Relaxed point defects in PtSiS (Pca21)

Each is one defect in a periodic cell, named by the atoms that it adds and removes. Nearby atoms may have rearranged, and its site needn't be the most stable one. Unless it was free, the lattice is the bulk crystal's, which may come from another functional.

One S vacancy (Pt24S23Si24), relaxed in HSE06:
71
Lattice="5.7674 5.8484 -5.718 0 0 -11.436 -11.5348 5.8484 0" pbc="T T T"
Si 3.487 5.081 -14.922
Si 0.616 6.603 -14.907
Pt -2.939 7.258 -14.291
Pt 2.822 7.265 -14.299
Pt -5.845 10.288 -14.295
Pt -0.027 4.416 -14.236
S 2.227 3.728 -13.689
S -6.424 7.946 -13.708
S -0.662 7.944 -13.693
S -3.556 9.588 -13.711
Si -6.388 5.069 -12.064
Si -9.282 6.611 -12.077
Si -3.483 6.605 -12.063
Si 2.257 6.633 -12.074
Si -6.378 10.941 -12.075
Si -0.435 4.936 -11.791
Pt 0.043 1.378 -11.46
Pt 2.943 4.453 -11.46
Pt -8.594 4.433 -11.437
Pt -2.792 4.442 -11.417
Pt -5.704 7.249 -11.437
Pt 0.077 7.257 -11.423
S -8.032 7.967 -10.859
S -2.209 2.106 -10.841
S -5.111 3.732 -10.847
S -2.215 7.96 -10.85
S -5.128 9.593 -10.848
Si 0.616 0.78 -9.228
Si -8.032 5.076 -9.209
Si -2.262 5.087 -9.211
Si 3.497 5.088 -9.232
Si -5.139 6.611 -9.212
Si 0.637 6.612 -9.228
Pt -5.834 4.433 -8.575
Pt -0.074 4.454 -8.616
Pt -8.715 7.262 -8.59
Pt -2.941 7.266 -8.578
Pt 2.83 7.267 -8.577
Pt -5.83 10.291 -8.589
S -0.659 2.111 -8.004
S -3.546 3.743 -7.993
S 2.219 3.74 -8.042
S -6.427 7.953 -7.999
S -0.647 7.951 -7.994
S -3.545 9.587 -7.995
Si -6.391 5.084 -6.351
Si -0.626 5.083 -6.353
Si -9.274 6.626 -6.36
Si -6.402 10.895 -6.372
Si -3.506 6.623 -6.349
Si 2.265 6.634 -6.348
Pt 0.051 1.421 -5.723
Pt -8.598 4.443 -5.721
Pt -2.819 4.442 -5.716
Pt 2.932 4.442 -5.729
Pt -5.709 7.264 -5.722
Pt 0.063 7.253 -5.719
S -2.223 2.117 -5.132
S -5.099 3.765 -5.124
S 0.632 3.77 -5.141
S -7.998 7.965 -5.138
S -2.222 7.955 -5.13
S -5.114 9.605 -5.123
Si 0.627 0.776 -3.494
Si -8.024 5.077 -3.492
Si -2.229 5.071 -3.457
Si -5.136 6.616 -3.493
Pt -5.826 4.438 -2.859
Pt -8.708 7.258 -2.865
S -0.655 2.099 -2.257
S -3.537 3.742 -2.262
